Relaxed point defects in C2ON5 (P21/c)

Each is one defect in a periodic cell, named by the atoms that it adds and removes. Nearby atoms may have rearranged, and its site needn't be the most stable one. Unless it was free, the lattice is the bulk crystal's, which may come from another functional.

One interstitial C atom (C25N60O12, charge +1, atomic moments summing to 0.7 μB), loosely relaxed in r2SCAN+rVV10:
97
Lattice="9.6224 0 -0.0853 0 10.8091 0 -0.9864 0 11.5243" pbc="T T T"
N 7.93 2.773 0.1
C 8.837 7.017 0.146
C 0.918 10.314 0.123
N 8.075 10.104 0.209
N 1.954 0.516 0.322
C 8.971 3.511 0.35
C 9.198 10.631 0.58
N 6.831 6.609 0.805
C 1.381 8.98 0.824
N 7.029 2.992 1.127
N 7.139 10.458 1.17
O 8.785 7.471 1.432
O 8.842 4.236 1.506
N 4.744 8.901 1.453
O 9.116 0.499 1.755
N 4.001 2.064 1.793
N 3.838 5.284 1.76
C 7.507 7.198 1.782
C 7.608 3.846 1.928
N 4.139 9.74 1.859
N 1.576 8.662 2.005
C 7.797 0.334 2.066
N 2.986 2.247 2.264
N 2.837 5.495 2.256
N 1.837 2.576 2.625
N 1.689 5.804 2.616
N 7.18 7.584 3.029
N 7.199 4.401 3.103
N 7.426 0.901 3.24
C 1.336 8.835 3.3
N 6.062 7.23 3.462
N 6.268 0.665 3.641
N 6.114 3.981 3.557
O 0.121 9.311 3.75
C 1.401 2.003 3.783
C 1.342 5.458 3.885
N 5.109 7.003 4.03
N 5.159 3.717 4.11
N 5.274 0.555 4.175
O 0.183 2.43 4.209
O 0.089 5.834 4.251
N 2.065 8.339 4.278
N 1.951 1.118 4.571
N 1.988 4.807 4.815
C 0.182 9.007 5.075
C 0.039 1.723 5.371
N 1.331 8.485 5.425
C 0.02 5.331 5.52
N 7.478 9.66 5.464
N 1.055 0.948 5.615
N 7.406 2.573 5.776
C 8.633 9.16 5.797
N 1.114 4.728 5.884
N 7.374 6.176 5.863
C 8.474 1.887 6.061
C 8.436 5.494 6.177
N 6.655 9.544 6.564
N 6.525 2.399 6.831
N 6.461 5.992 6.889
O 8.653 8.698 7.089
O 8.382 1.242 7.266
O 8.314 4.853 7.382
N 3.417 7.358 7.39
N 3.332 0.335 7.524
N 3.37 3.576 7.466
C 7.386 8.972 7.486
C 7.142 1.616 7.675
C 7.054 5.202 7.744
N 2.429 7.098 7.877
N 2.41 3.27 7.987
N 2.388 0.033 8.075
N 1.295 6.708 8.242
N 1.332 2.809 8.422
N 1.303 10.39 8.505
N 7.081 8.611 8.768
N 6.754 1.115 8.885
N 6.612 4.679 8.924
N 5.922 8.887 9.131
N 5.665 1.549 9.308
N 5.475 5.065 9.259
C 0.893 7.115 9.458
C 0.89 3.384 9.576
N 4.909 9.071 9.61
N 4.466 5.344 9.697
N 4.702 1.851 9.828
O -0.367 6.677 9.814
C 0.99 10.678 9.785
O -0.296 2.916 10.047
O -0.142 10.082 10.234
N 1.416 4.319 10.323
N 1.455 7.872 10.361
N 1.621 0.607 10.687
C -0.572 7.193 11.027
C -0.452 3.669 11.179
N 6.711 6.506 11.283
N 0.532 4.498 11.374
N 0.503 7.907 11.359

One interstitial C atom (C25N60O12, charge -1, atomic moments summing to 0.6 μB), loosely relaxed in r2SCAN+rVV10:
97
Lattice="9.6224 0 -0.0853 0 10.8091 0 -0.9864 0 11.5243" pbc="T T T"
N 7.712 3.068 -0.008
N 7.836 6.578 -0.012
N 1.554 4.242 0.054
N 1.694 7.708 0.104
C 9.191 10.671 0.1
C 8.826 3.635 0.346
C 8.958 7.119 0.361
N 7.2 10.014 0.867
N 6.958 6.726 1.048
N 6.843 3.205 1.062
C 8.98 0.604 1.319
N 3.935 9.189 1.381
O 8.776 4.177 1.596
O 8.912 7.629 1.626
C 7.669 0.104 1.723
N 3.895 1.777 1.659
N 3.855 5.432 1.773
N 2.972 9.437 1.929
O 0.038 1.468 1.975
C 7.516 3.848 1.975
C 7.629 7.361 1.97
N 3.073 2.208 2.314
N 2.853 5.637 2.268
N 1.873 9.819 2.372
N 1.702 5.929 2.632
N 7.08 0.562 2.891
N 2.187 2.832 2.924
N 7.158 4.269 3.224
N 7.262 7.78 3.214
N 6.039 0.031 3.283
N 6.123 7.427 3.573
C 1.496 9.284 3.563
N 6.072 3.839 3.65
N 5.092 10.456 3.796
C 1.384 5.602 3.912
C 1.651 2.184 3.996
O 0.253 9.628 3.989
N 5.123 7.179 4.05
N 5.122 3.529 4.191
O 0.09 5.818 4.249
O 0.453 2.64 4.446
N 2.125 8.488 4.389
N 2.133 1.207 4.72
N 2.101 5.107 4.885
C 0.183 8.97 5.185
C 0.222 1.821 5.511
N 1.258 8.286 5.45
C 0.079 5.41 5.551
N 7.558 9.806 5.633
N 1.192 0.976 5.709
N 7.345 6.008 5.794
N 7.568 2.63 5.894
C 8.627 9.111 5.892
N 1.238 4.979 5.955
C 8.629 1.932 6.166
C 8.474 5.493 6.183
N 6.693 9.617 6.699
N 6.45 5.836 6.835
N 6.668 2.399 6.924
O 8.549 8.452 7.091
N 3.561 10.496 7.173
O 8.515 1.219 7.331
O 8.413 4.981 7.449
N 3.386 7.059 7.491
C 7.316 8.819 7.524
N 3.332 3.26 7.598
C 7.267 1.571 7.737
N 2.604 10.188 7.704
C 7.119 5.229 7.777
N 2.292 3.17 8.046
N 2.39 6.858 7.998
N 1.536 9.745 8.164
N 1.105 2.991 8.365
N 1.247 6.553 8.381
N 6.942 8.298 8.724
N 6.871 1.013 8.912
N 6.752 4.806 9.015
N 5.826 8.658 9.144
N 5.735 1.344 9.308
C 1.098 10.373 9.304
N 5.589 5.074 9.365
C 0.755 3.421 9.611
C 0.905 6.958 9.634
N 4.841 8.883 9.663
N 4.737 1.539 9.811
N 4.571 5.236 9.843
O -0.119 9.981 9.759
N 1.667 0.477 10.028
O -0.527 3.168 9.965
O -0.382 6.696 9.977
N 1.44 4.061 10.518
N 1.588 7.552 10.571
C -0.259 10.771 10.894
N 0.78 0.742 11.068
C -0.563 3.706 11.221
C -0.427 7.205 11.245
N 7.159 9.867 11.378

One interstitial O atom (C24N60O13, charge +2), loosely relaxed in r2SCAN+rVV10:
97
Lattice="9.6224 0 -0.0853 0 10.8091 0 -0.9864 0 11.5243" pbc="T T T"
N 8.074 2.735 0.018
N 7.952 6.261 0.037
N 1.735 0.572 0.062
C 8.948 7.077 0.24
C 8.998 0.022 0.32
C 9.149 3.426 0.306
N 7.017 10.588 1.001
N 7.215 2.865 1.079
N 7.053 6.447 1.072
O 5.803 10.337 1.08
O 8.782 7.827 1.378
O 9.063 4.038 1.524
O 9.021 0.45 1.636
N 4.021 1.897 1.69
N 3.968 5.363 1.686
N 3.785 8.606 1.671
C 7.581 7.373 1.834
C 7.831 3.662 1.939
C 7.766 0.293 2.043
N 3.012 2.084 2.174
N 2.97 5.62 2.158
N 2.846 8.986 2.182
N 1.856 2.391 2.532
N 1.831 6.001 2.511
N 1.76 9.467 2.571
N 7.132 7.979 2.972
N 7.444 4.144 3.139
N 7.432 0.534 3.296
N 6.28 3.848 3.494
N 6.081 7.491 3.451
N 6.236 0.332 3.652
C 1.439 5.565 3.735
C 1.484 1.946 3.757
C 1.393 9.09 3.821
N 5.267 3.674 3.972
N 5.15 7.155 4.006
O 0.221 2.274 4.131
O 0.196 5.936 4.128
N 5.252 0.223 4.199
O 0.148 9.468 4.207
N 2.062 4.818 4.623
N 2.126 1.236 4.659
N 2.033 8.395 4.736
C 0.149 1.707 5.376
C 0.106 5.34 5.357
C 0.079 8.925 5.462
N 1.253 1.09 5.708
N 7.461 2.435 5.662
N 1.193 4.68 5.673
N 7.45 6.133 5.706
N 1.172 8.294 5.801
N 7.397 9.667 5.774
C 8.565 1.836 6.03
C 8.533 5.469 6.025
C 8.5 9.059 6.123
N 6.576 2.314 6.705
N 6.573 5.981 6.751
N 6.517 9.533 6.82
O 8.44 4.86 7.246
O 8.479 1.3 7.284
N 3.489 3.611 7.37
O 8.419 8.502 7.37
N 3.437 7.155 7.461
N 3.438 10.784 7.508
C 7.212 1.638 7.635
C 7.192 5.225 7.634
C 7.156 8.837 7.734
N 2.518 3.328 7.883
N 2.455 6.863 7.947
N 2.426 10.607 7.983
N 1.403 2.92 8.281
N 1.348 6.432 8.336
N 1.247 10.34 8.313
N 6.795 4.763 8.847
N 6.82 1.23 8.868
N 6.767 8.414 8.967
N 5.687 1.606 9.228
N 5.669 5.155 9.223
N 5.608 8.748 9.295
C 1.033 3.349 9.51
C 0.897 6.982 9.496
C 0.898 10.69 9.562
N 4.695 1.864 9.715
N 4.682 5.423 9.713
N 4.594 8.98 9.748
O -0.217 2.994 9.903
O -0.317 6.537 9.919
O -0.383 10.438 9.911
N 1.431 7.876 10.295
N 1.68 4.062 10.412
N 1.595 0.456 10.54
C -0.279 3.566 11.144
C -0.477 7.251 11.076
C -0.412 0.082 11.196
N 0.528 8.042 11.326
N 6.833 10.414 11.446
N 0.823 4.197 11.465

One interstitial O atom (C24N60O13, charge -2), loosely relaxed in r2SCAN+rVV10:
97
Lattice="9.6224 0 -0.0853 0 10.8091 0 -0.9864 0 11.5243" pbc="T T T"
N 7.887 6.277 0.082
C 8.974 0.119 0.221
C 8.775 7.223 0.218
C 9.052 3.539 0.259
N 6.981 10.518 0.921
N 7.061 3.119 0.967
N 6.96 6.455 1.097
O 8.488 8.055 1.251
O 8.948 0.582 1.506
O 9.019 4.015 1.538
N 4.06 9.011 1.586
N 4.076 1.604 1.681
N 4.055 5.037 1.74
C 7.371 7.505 1.765
C 7.674 0.28 1.871
C 7.744 3.729 1.899
N 3.101 1.868 2.2
N 3.036 5.255 2.202
N 3.231 9.444 2.264
N 1.875 5.557 2.492
N 1.99 2.273 2.584
O 1.022 8.005 2.702
N 6.879 8.082 2.898
N 2.379 9.939 2.979
N 7.334 0.658 3.133
N 7.398 4.122 3.153
N 5.898 7.503 3.407
N 6.227 0.255 3.542
N 6.27 3.77 3.538
C 1.417 8.809 3.562
C 1.627 1.926 3.85
C 1.499 5.368 3.778
N 5.287 3.521 4.049
N 5.019 7.084 3.99
O 0.222 5.698 4.084
N 5.273 10.778 4.084
O 0.326 2.179 4.152
O 0.257 9.7 4.203
N 2.312 1.442 4.848
N 2.145 4.812 4.774
N 2.026 8.223 4.769
C 0.146 5.316 5.387
C 0.121 9.086 5.397
C 0.272 1.759 5.451
N 7.438 6.061 5.627
N 7.577 2.504 5.69
N 1.151 8.295 5.744
N 1.254 4.79 5.825
N 7.49 9.925 5.84
N 1.421 1.333 5.89
C 8.541 5.486 6.006
C 8.663 1.895 6.069
C 8.585 9.211 6.076
N 6.669 2.368 6.728
N 6.538 5.916 6.674
N 6.623 9.698 6.904
O 8.575 1.383 7.333
O 8.455 4.946 7.263
O 8.468 8.497 7.281
N 3.49 3.509 7.414
N 3.43 10.46 7.415
N 3.316 7.104 7.47
C 7.18 5.259 7.598
C 7.295 1.694 7.652
C 7.229 8.875 7.696
N 2.483 3.313 7.9
N 2.4 10.396 7.889
N 2.33 6.852 7.975
N 1.22 10.232 8.243
N 1.334 3.009 8.261
N 1.237 6.433 8.402
N 6.79 4.809 8.828
N 6.89 1.273 8.88
N 6.808 8.315 8.884
N 5.724 1.546 9.202
N 5.66 5.162 9.202
N 5.681 8.661 9.269
C 0.972 3.435 9.497
C 0.769 7.04 9.529
C 0.881 10.726 9.461
N 4.697 1.716 9.658
N 4.663 5.399 9.693
N 4.668 8.894 9.742
O -0.401 10.484 9.832
O -0.308 3.154 9.85
O -0.437 6.603 9.974
N 1.28 7.987 10.265
N 1.565 0.587 10.351
N 1.646 4.064 10.42
C -0.429 0.231 11.08
C -0.354 3.67 11.119
C -0.631 7.408 11.077
N 0.358 8.227 11.27
N 0.699 0.785 11.415
N 6.938 2.999 11.419
N 6.854 10.414 11.369
N 0.771 4.212 11.478

One interstitial O atom (C24N60O13, charge +1, atomic moments summing to 0.7 μB), loosely relaxed in r2SCAN+rVV10:
97
Lattice="9.6224 0 -0.0853 0 10.8091 0 -0.9864 0 11.5243" pbc="T T T"
N 1.727 0.58 0.047
N 8.085 2.735 0.032
N 7.94 6.28 0.037
C 8.942 7.083 0.241
C 8.992 0.012 0.309
C 9.148 3.437 0.311
N 7.018 10.561 1.001
N 7.219 2.878 1.101
N 7.047 6.472 1.08
O 5.802 10.3 1.07
O 8.79 7.833 1.382
O 9.059 4.063 1.522
O 9.014 0.438 1.627
N 4.016 1.912 1.685
N 3.974 5.369 1.692
N 3.772 8.592 1.682
C 7.586 7.387 1.841
C 7.829 3.683 1.943
C 7.762 0.272 2.035
N 3.006 2.104 2.168
N 2.976 5.638 2.16
N 2.836 8.986 2.186
N 1.856 2.413 2.532
N 1.847 6.028 2.52
N 1.763 9.483 2.581
N 7.149 7.99 2.988
N 7.442 4.184 3.141
N 7.426 0.544 3.279
N 6.285 3.883 3.502
N 6.102 7.504 3.471
N 6.235 0.338 3.645
C 1.453 5.562 3.741
C 1.485 1.947 3.756
C 1.396 9.093 3.835
N 5.272 3.7 3.979
N 5.173 7.172 4.028
O 0.222 2.274 4.132
O 0.208 5.933 4.133
N 5.251 0.231 4.192
O 0.145 9.463 4.213
N 2.127 1.235 4.644
N 2.074 4.81 4.611
N 2.038 8.409 4.745
C 0.152 1.701 5.375
C 0.118 5.324 5.358
C 0.076 8.921 5.469
N 1.248 1.081 5.702
N 7.464 2.44 5.664
N 1.193 4.661 5.668
N 7.466 6.141 5.712
N 1.165 8.3 5.812
N 7.397 9.682 5.782
C 8.564 1.845 6.03
C 8.538 5.472 6.024
C 8.491 9.069 6.126
N 6.573 2.31 6.713
N 6.577 5.98 6.763
N 6.51 9.535 6.834
O 8.443 4.851 7.24
O 8.481 1.306 7.283
N 3.484 3.603 7.367
O 8.411 8.502 7.368
N 3.421 7.136 7.451
N 3.428 10.766 7.497
C 7.212 1.637 7.634
C 7.193 5.216 7.628
C 7.147 8.833 7.733
N 2.515 3.317 7.882
N 2.44 6.843 7.94
N 2.414 10.59 7.97
N 1.408 2.904 8.289
N 1.336 6.415 8.334
N 1.24 10.318 8.306
N 6.796 4.728 8.839
N 6.823 1.209 8.867
N 6.76 8.385 8.963
N 5.697 1.59 9.235
N 5.679 5.13 9.222
N 5.604 8.717 9.295
C 1.038 3.357 9.515
C 0.888 6.974 9.492
C 0.895 10.687 9.554
N 4.707 1.852 9.726
N 4.695 5.41 9.712
N 4.588 8.949 9.745
O -0.212 3 9.913
O -0.328 6.537 9.917
O -0.387 10.436 9.903
N 1.426 7.871 10.28
N 1.681 4.08 10.401
N 1.593 0.457 10.522
C -0.275 3.587 11.148
C -0.484 7.26 11.069
C -0.413 0.087 11.187
N 0.52 8.051 11.311
N 6.839 10.392 11.435
N 0.818 4.224 11.462

One interstitial O atom (C24N60O13, charge -1, atomic moments summing to 0.7 μB), loosely relaxed in r2SCAN+rVV10:
97
Lattice="9.6224 0 -0.0853 0 10.8091 0 -0.9864 0 11.5243" pbc="T T T"
N 7.902 6.492 -0.066
N 1.55 0.757 0.031
C 8.906 3.484 0.174
N 7.84 10.065 0.249
C 9.007 7.094 0.27
C 8.906 10.784 0.448
N 4.045 9.401 0.837
N 6.903 3.107 0.881
N 7.038 6.647 1.004
N 6.998 10.296 1.33
O 8.856 4.019 1.427
O 8.959 7.653 1.513
O 8.843 0.701 1.601
N 3.783 5.541 1.56
N 3.935 1.802 1.75
C 7.579 3.753 1.793
C 7.7 7.34 1.896
N 3.709 9.5 1.924
N 2.739 5.517 2.012
C 7.63 0.34 2.094
N 2.943 2.029 2.254
N 1.539 5.507 2.319
N 1.807 2.366 2.629
N 7.237 4.205 3.029
N 7.334 7.778 3.131
O 2.039 7.901 3.123
N 3.451 9.759 3.12
N 7.284 0.98 3.238
N 6.098 3.91 3.434
N 6.173 7.483 3.467
C 1.272 5.366 3.637
C 2.527 8.851 3.727
N 6.198 0.685 3.782
C 1.443 1.962 3.879
N 5.155 7.282 3.932
N 5.107 3.726 3.958
O 0.002 5.65 4.007
O 0.09 9.859 4.006
O 0.163 2.264 4.218
N 5.278 0.583 4.442
N 2.013 4.907 4.612
N 2.109 1.357 4.824
N 2.467 9.029 5.099
C 0.193 9.273 5.096
C 0.038 5.334 5.333
C 0.101 1.748 5.481
N 7.454 9.702 5.592
N 1.198 4.894 5.726
N 7.327 5.999 5.655
N 1.333 8.849 5.732
N 7.426 2.533 5.828
C 8.606 9.151 5.847
N 1.224 1.22 5.87
C 8.461 5.468 6.008
C 8.499 1.858 6.124
N 6.463 5.843 6.727
N 6.624 9.464 6.675
N 6.519 2.322 6.859
O 8.593 8.513 7.076
O 8.387 1.199 7.321
O 8.429 4.963 7.28
N 3.386 7.091 7.346
N 3.364 3.451 7.357
C 7.34 8.768 7.509
C 7.15 5.225 7.646
N 3.32 10.558 7.566
C 7.127 1.529 7.7
N 2.353 3.243 7.828
N 2.39 6.873 7.845
N 2.3 10.42 8.045
N 1.2 2.931 8.182
N 1.265 6.512 8.247
N 1.135 10.167 8.408
N 7.022 8.281 8.753
N 6.709 0.99 8.884
N 6.805 4.795 8.891
N 5.876 8.566 9.15
N 5.573 1.349 9.248
N 5.647 5.064 9.256
C 0.833 3.359 9.416
C 0.898 6.992 9.467
N 4.869 8.749 9.645
C 0.784 10.65 9.626
N 4.566 1.587 9.715
N 4.633 5.233 9.741
O -0.435 3.041 9.786
O -0.332 6.609 9.892
O -0.463 10.298 10.042
N 1.492 4.027 10.321
N 1.519 7.767 10.313
N 1.42 0.598 10.479
C -0.488 3.591 11.039
C -0.41 7.234 11.11
C -0.521 0.097 11.264
N 6.793 2.937 11.346
N 0.622 4.172 11.382
N 0.657 7.922 11.387

One interstitial N atom (C24N61O12, charge +1), loosely relaxed in r2SCAN+rVV10:
97
Lattice="9.6224 0 -0.0853 0 10.8091 0 -0.9864 0 11.5243" pbc="T T T"
N 1.738 4.178 -0.006
N 7.986 6.422 0.174
C 8.989 10.742 0.154
C 9.028 3.556 0.265
C 9.032 7.164 0.391
N 6.999 3.175 0.892
N 7.046 10.233 0.947
N 7.128 6.618 1.248
O 8.911 0.574 1.365
N 3.869 1.595 1.513
O 8.958 4.062 1.525
O 8.948 7.864 1.565
N 4.01 5.412 1.745
N 3.944 8.941 1.696
C 7.675 0.2 1.79
C 7.669 3.802 1.833
N 2.917 1.92 2.038
C 7.73 7.479 2.027
N 2.982 5.641 2.167
N 2.955 9.238 2.169
N 1.838 2.385 2.462
N 1.818 5.952 2.491
N 1.842 9.66 2.54
N 7.297 0.697 3.004
N 7.159 4.284 2.966
N 7.355 8.038 3.21
N 6.215 0.231 3.421
N 6.228 7.701 3.633
C 1.45 1.933 3.687
C 1.48 5.548 3.748
C 1.427 9.172 3.745
N 6.576 4.631 3.87
N 5.257 10.709 3.928
O 0.237 2.384 4.112
O 0.204 5.807 4.131
N 4.79 2.764 4.199
N 5.243 7.503 4.16
O 0.2 9.583 4.158
N 2.042 1.15 4.548
N 2.015 8.358 4.581
N 2.189 4.939 4.661
N 4.206 2.846 5.141
C 0.152 1.789 5.345
C 0.211 5.315 5.417
C 0.093 8.941 5.363
N 1.193 1.07 5.634
N 1.134 8.214 5.641
N 7.498 2.6 5.721
N 1.354 4.79 5.749
N 7.532 6.061 5.699
N 7.501 9.875 5.799
C 8.593 1.971 6.034
C 8.629 5.463 6.075
C 8.533 9.127 6.056
N 6.626 5.936 6.73
N 6.633 2.438 6.79
N 6.612 9.703 6.847
O 8.409 8.441 7.236
O 8.54 1.39 7.268
O 8.531 4.939 7.327
N 3.43 10.709 7.32
N 3.384 7.145 7.427
C 7.282 1.712 7.66
N 3.58 3.653 7.727
C 7.254 5.276 7.666
C 7.185 8.852 7.656
N 2.442 10.445 7.811
N 2.409 6.905 7.956
N 2.528 3.408 8.058
N 1.322 10.059 8.205
N 1.34 3.075 8.284
N 1.298 6.524 8.378
N 6.755 8.311 8.834
N 6.919 1.229 8.88
N 6.869 4.872 8.907
N 5.747 1.462 9.23
N 5.641 8.728 9.216
N 5.739 5.25 9.272
C 0.913 10.589 9.39
C 0.945 3.441 9.522
C 0.918 7.035 9.582
N 4.725 1.593 9.709
N 4.65 9.01 9.692
N 4.749 5.505 9.767
O -0.327 10.214 9.802
O -0.331 3.171 9.856
O -0.318 6.658 10.01
N 1.511 0.601 10.215
N 1.54 7.824 10.418
N 1.622 4.049 10.488
C -0.43 0.075 10.99
C -0.386 3.654 11.134
C -0.397 7.314 11.209
N 0.623 0.786 11.26
N 6.891 3.01 11.409
N 6.927 10.065 11.406
N 0.673 8.001 11.48

One interstitial N atom (C24N61O12, charge -1), loosely relaxed in r2SCAN+rVV10:
97
Lattice="9.6224 0 -0.0853 0 10.8091 0 -0.9864 0 11.5243" pbc="T T T"
N 8.04 6.441 -0.054
N 7.87 3.03 -0.046
N 1.738 4.131 0.002
C 9.02 3.519 0.303
C 9.152 7.039 0.259
C 8.225 10.302 0.493
N 7.035 9.75 0.655
N 7.009 3.239 1.018
N 7.187 6.611 1.023
O 8.47 0.441 1.52
O 9.12 7.609 1.499
N 3.919 8.977 1.525
N 3.732 1.67 1.602
O 9.009 4.063 1.559
N 3.986 5.472 1.643
N 6.464 10.311 1.783
C 7.72 3.849 1.926
C 7.856 7.32 1.891
N 2.952 9.273 2.034
N 2.768 1.932 2.141
N 2.984 5.668 2.14
C 7.325 0.346 2.243
N 1.841 9.684 2.44
N 1.837 5.978 2.509
N 1.669 2.328 2.579
N 7.505 7.793 3.118
N 7.4 4.322 3.162
N 7.21 1.151 3.358
N 6.325 7.609 3.459
N 6.247 4.087 3.562
C 1.452 9.195 3.648
C 1.465 5.534 3.738
C 1.339 1.898 3.828
N 5.291 7.507 3.917
N 6.148 0.953 3.972
N 5.244 3.963 4.082
O 0.207 5.878 4.112
O 0.213 9.565 4.063
O 0.127 2.31 4.278
N 2.074 8.412 4.492
N 5.214 0.873 4.619
N 2.102 4.835 4.639
N 1.979 1.143 4.682
C 0.135 8.929 5.272
C 0.136 5.33 5.361
C 0.074 1.715 5.509
N 1.2 8.24 5.553
N 1.225 4.706 5.702
N 7.438 6.045 5.676
N 7.491 9.744 5.663
N 1.144 1.028 5.781
N 7.479 2.624 5.966
C 8.557 5.484 6.03
C 8.564 9.069 5.954
C 8.524 1.891 6.219
N 6.57 5.905 6.744
N 6.615 9.568 6.721
N 6.6 2.444 7.018
O 8.479 8.429 7.16
O 8.516 4.97 7.296
N 3.52 7.144 7.337
N 3.835 0.385 7.428
O 8.417 1.213 7.404
N 3.439 3.554 7.464
C 7.237 8.792 7.569
C 7.244 5.265 7.663
C 7.187 1.608 7.832
N 2.536 6.888 7.842
N 2.424 3.332 7.923
N 2.93 10.692 7.907
N 1.407 6.532 8.226
N 1.271 3.014 8.263
N 1.966 10.024 8.299
N 6.841 8.283 8.768
N 6.891 4.841 8.905
N 6.773 1.075 9.013
N 5.734 8.704 9.164
N 5.741 5.143 9.271
N 5.675 1.495 9.432
C 1.267 10.486 9.395
C 0.922 3.393 9.524
C 1.071 6.911 9.493
O 0.107 9.84 9.615
N 4.76 8.997 9.668
N 4.736 5.342 9.761
O -0.216 6.648 9.843
N 4.704 1.776 9.947
O -0.355 3.122 9.883
N 1.531 0.606 10.258
N 1.77 7.471 10.439
N 1.612 4.002 10.45
C -0.386 10.469 10.777
C -0.245 7.131 11.122
N 8.091 9.975 11.079
N 0.455 0.601 11.171
C -0.38 3.602 11.161
N 0.898 7.616 11.502

One interstitial N atom (C24N61O12, charge -3), loosely relaxed in r2SCAN+rVV10:
97
Lattice="9.6224 0 -0.0853 0 10.8091 0 -0.9864 0 11.5243" pbc="T T T"
N 7.892 2.875 -0.055
N 7.909 6.35 -0.051
N 1.593 0.722 0.001
N 7.79 10.231 -0.04
C 8.934 7.131 0.165
C 8.901 0.004 0.312
C 8.991 3.504 0.263
N 7.025 3.03 1.016
N 6.921 10.352 1.035
N 3.725 6.433 1.085
N 7.077 6.475 1.051
N 3.481 7.741 1.124
O 8.849 7.791 1.362
O 8.927 4.085 1.502
O 8.852 0.517 1.574
N 3.868 2.086 1.628
C 7.662 7.33 1.847
C 7.671 3.749 1.893
C 7.584 0.195 1.953
N 2.867 2.242 2.14
N 3.286 5.691 2.069
N 4.001 8.401 2.166
N 1.717 2.5 2.532
N 2.058 9.504 2.685
N 2.289 6.281 2.763
N 3.466 9.359 2.774
N 7.299 4.22 3.117
N 7.295 7.832 3.058
N 7.252 0.652 3.187
N 6.17 3.846 3.497
N 6.105 0.376 3.611
N 6.289 7.314 3.583
C 1.391 2.056 3.771
C 1.846 5.663 3.821
C 1.575 9.229 3.855
N 5.185 3.578 3.99
O 0.099 2.279 4.13
O 0.217 9.487 4.127
N 5.127 0.231 4.17
O 0.534 6.011 4.222
N 5.421 6.939 4.208
N 2.087 1.435 4.686
N 2.353 4.777 4.699
N 2.161 8.666 4.957
C 0.07 1.729 5.384
C 0.367 5.29 5.367
C 0.082 9.012 5.41
N 1.221 1.222 5.733
N 7.371 2.405 5.696
N 1.42 4.556 5.659
N 7.73 6.12 5.729
N 7.349 9.656 5.693
N 1.207 8.541 5.892
C 8.482 1.809 6.035
C 8.793 5.402 6.014
C 8.488 9.095 6.024
N 6.488 2.224 6.745
N 6.816 5.92 6.75
N 6.483 9.463 6.768
O 8.634 4.712 7.212
O 8.41 1.23 7.279
O 8.441 8.538 7.294
N 3.41 7.01 7.358
N 3.481 3.463 7.49
N 3.349 10.674 7.491
C 7.135 1.536 7.64
C 7.383 5.1 7.583
C 7.162 8.807 7.655
N 2.411 6.773 7.843
N 2.31 10.581 7.946
N 2.471 3.231 7.954
N 1.329 2.892 8.309
N 1.307 6.37 8.252
N 1.127 10.406 8.267
N 6.921 4.586 8.769
N 6.754 1.079 8.867
N 6.8 8.341 8.895
N 5.797 4.99 9.113
N 5.631 1.429 9.26
N 5.655 8.645 9.268
C 0.817 7.003 9.359
C 0.924 3.372 9.519
C 0.785 10.79 9.523
N 4.793 5.284 9.561
N 4.642 8.851 9.744
N 4.646 1.667 9.779
O -0.352 6.509 9.849
O -0.342 3.032 9.883
O -0.49 10.509 9.88
N 1.291 8.005 10.037
N 1.553 4.096 10.402
N 1.467 0.593 10.451
C -0.541 7.332 10.947
C -0.422 3.635 11.121
N 0.405 8.215 11.08
C -0.516 0.171 11.165
N 0.671 4.264 11.45

One interstitial N atom (C24N61O12, charge -2, atomic moments summing to 0.7 μB), loosely relaxed in r2SCAN+rVV10:
97
Lattice="9.6224 0 -0.0853 0 10.8091 0 -0.9864 0 11.5243" pbc="T T T"
N 7.855 2.895 0.033
C 9.098 7.164 0.186
C 9.047 10.784 0.208
C 8.941 3.539 0.348
N 7.089 10.26 0.944
N 7.184 6.618 1.014
N 6.97 3.069 1.084
O 8.968 0.543 1.444
O 9.044 7.789 1.395
N 3.883 2.19 1.612
O 8.861 4.144 1.569
C 7.718 0.175 1.832
C 7.821 7.4 1.847
N 3.903 8.733 1.933
C 7.602 3.813 1.955
N 3.721 6.53 2.015
N 3.082 7.716 1.986
N 2.881 2.288 2.131
N 3.376 9.905 2.052
N 2.998 5.571 2.437
N 1.716 2.487 2.519
N 2.139 10.058 2.559
N 1.745 5.952 2.814
N 7.354 0.638 3.055
N 7.496 7.887 3.072
N 7.222 4.298 3.165
N 6.224 0.308 3.471
N 6.381 7.56 3.534
N 6.082 3.97 3.552
C 1.738 9.399 3.63
C 1.407 2.048 3.76
C 1.321 5.438 3.92
N 5.248 0.117 4.017
O 0.396 9.599 3.983
O 0.104 2.227 4.103
N 5.09 3.767 4.065
N 5.431 7.368 4.12
O 0.011 5.737 4.295
N 2.367 8.707 4.595
N 2.117 1.48 4.703
N 1.92 4.702 4.891
C 0.318 8.991 5.202
C 0.081 1.713 5.366
C -0.094 5.14 5.518
N 1.458 8.47 5.578
N 7.609 9.648 5.579
N 1.243 1.266 5.746
N 7.349 2.305 5.65
N 1.006 4.527 5.874
N 7.277 5.987 5.902
C 8.736 9.047 5.864
C 8.48 1.771 6.009
C 8.344 5.283 6.18
N 6.474 2.137 6.714
N 6.759 9.448 6.663
N 6.389 5.803 6.959
O 8.698 8.441 7.103
O 8.437 1.24 7.27
N 3.467 7.025 7.279
O 8.233 4.628 7.391
N 3.492 10.643 7.38
N 3.352 3.466 7.485
C 7.439 8.74 7.513
C 7.156 1.51 7.629
C 6.99 5.01 7.789
N 2.485 6.774 7.789
N 2.464 10.498 7.842
N 2.35 3.248 7.973
N 1.383 6.378 8.221
N 1.298 10.247 8.189
N 1.217 2.911 8.358
N 7.101 8.26 8.75
N 6.804 1.083 8.877
N 6.574 4.49 8.987
N 5.937 8.5 9.113
N 5.673 1.427 9.26
N 5.503 4.955 9.414
C 0.968 6.977 9.372
C 0.937 10.705 9.419
C 0.846 3.394 9.574
N 4.914 8.643 9.589
N 4.681 1.669 9.758
O -0.323 10.394 9.803
N 4.544 5.292 9.924
O -0.223 6.546 9.856
O -0.415 3.076 9.96
N 1.519 7.915 10.092
N 1.594 0.6 10.301
N 1.5 4.108 10.449
C -0.352 7.329 10.979
C -0.372 0.146 11.052
N 0.643 8.144 11.139
C -0.47 3.671 11.196
N 0.727 0.765 11.366
N 7.041 6.473 11.447
N 6.981 10.133 11.405
N 0.629 4.287 11.508
